Relaxed crystal structures

ThRu3C (Pm-3m), relaxed in r2SCAN:
{"group": "Pm-3m", "cell": {"a": 4.21}, "sites": [["Th", "1a", 0, 0, 0], ["Ru", "3c", 0, 0.5, 0.5], ["C", "1b", 0.5, 0.5, 0.5]]}

Th2CN (R-3m), relaxed in r2SCAN:
{"group": "R-3m", "cell": {"a": 3.744, "c": 18.203}, "sites": [["Th", "6c", 0, 0, 0.2497], ["C", "3a", 0, 0, 0], ["N", "3b", 0, 0, 0.5]]}

LaTh3CN3 (Pm-3m), relaxed in r2SCAN:
{"group": "Pm-3m", "cell": {"a": 5.254}, "sites": [["La", "1a", 0, 0, 0], ["Th", "3c", 0, 0.5, 0.5], ["C", "1b", 0.5, 0.5, 0.5], ["N", "3d", 0.5, 0, 0]]}

Th4C3O (Pm-3m), relaxed in r2SCAN:
{"group": "Pm-3m", "cell": {"a": 5.301}, "sites": [["Th", "1a", 0, 0, 0], ["Th", "3c", 0, 0.5, 0.5], ["O", "1b", 0.5, 0.5, 0.5], ["C", "3d", 0.5, 0, 0]]}

Th3C2N (P-3m1), relaxed in r2SCAN:
{"group": "P-3m1", "cell": {"a": 3.768, "c": 9.179}, "sites": [["N", "1a", 0, 0, 0], ["Th", "2d", "1/3", "2/3", 0.1659], ["C", "2d", "1/3", "2/3", 0.6765], ["Th", "1b", 0, 0, 0.5]]}

Th2CN (I41/amd), relaxed in r2SCAN:
{"group": "I4_1/amd", "origin": 1, "cell": {"a": 5.281, "c": 10.557}, "sites": [["C", "4a", 0, 0, 0], ["N", "4b", 0, 0, 0.5], ["Th", "8e", 0, 0, 0.2512]]}

Th3CN2 (P-3m1), relaxed in r2SCAN:
{"group": "P-3m1", "cell": {"a": 3.717, "c": 9.046}, "sites": [["C", "1a", 0, 0, 0], ["Th", "2d", "1/3", "2/3", 0.1671], ["N", "2d", "1/3", "2/3", 0.6543], ["Th", "1b", 0, 0, 0.5]]}

Th3CN2 (Immm), relaxed in r2SCAN:
{"group": "Immm", "cell": {"a": 3.716, "b": 11.089, "c": 5.246}, "sites": [["C", "2a", 0, 0, 0], ["N", "4g", 0, 0.3359, 0], ["Th", "2c", 0.5, 0.5, 0], ["Th", "4h", 0, 0.3324, 0.5]]}
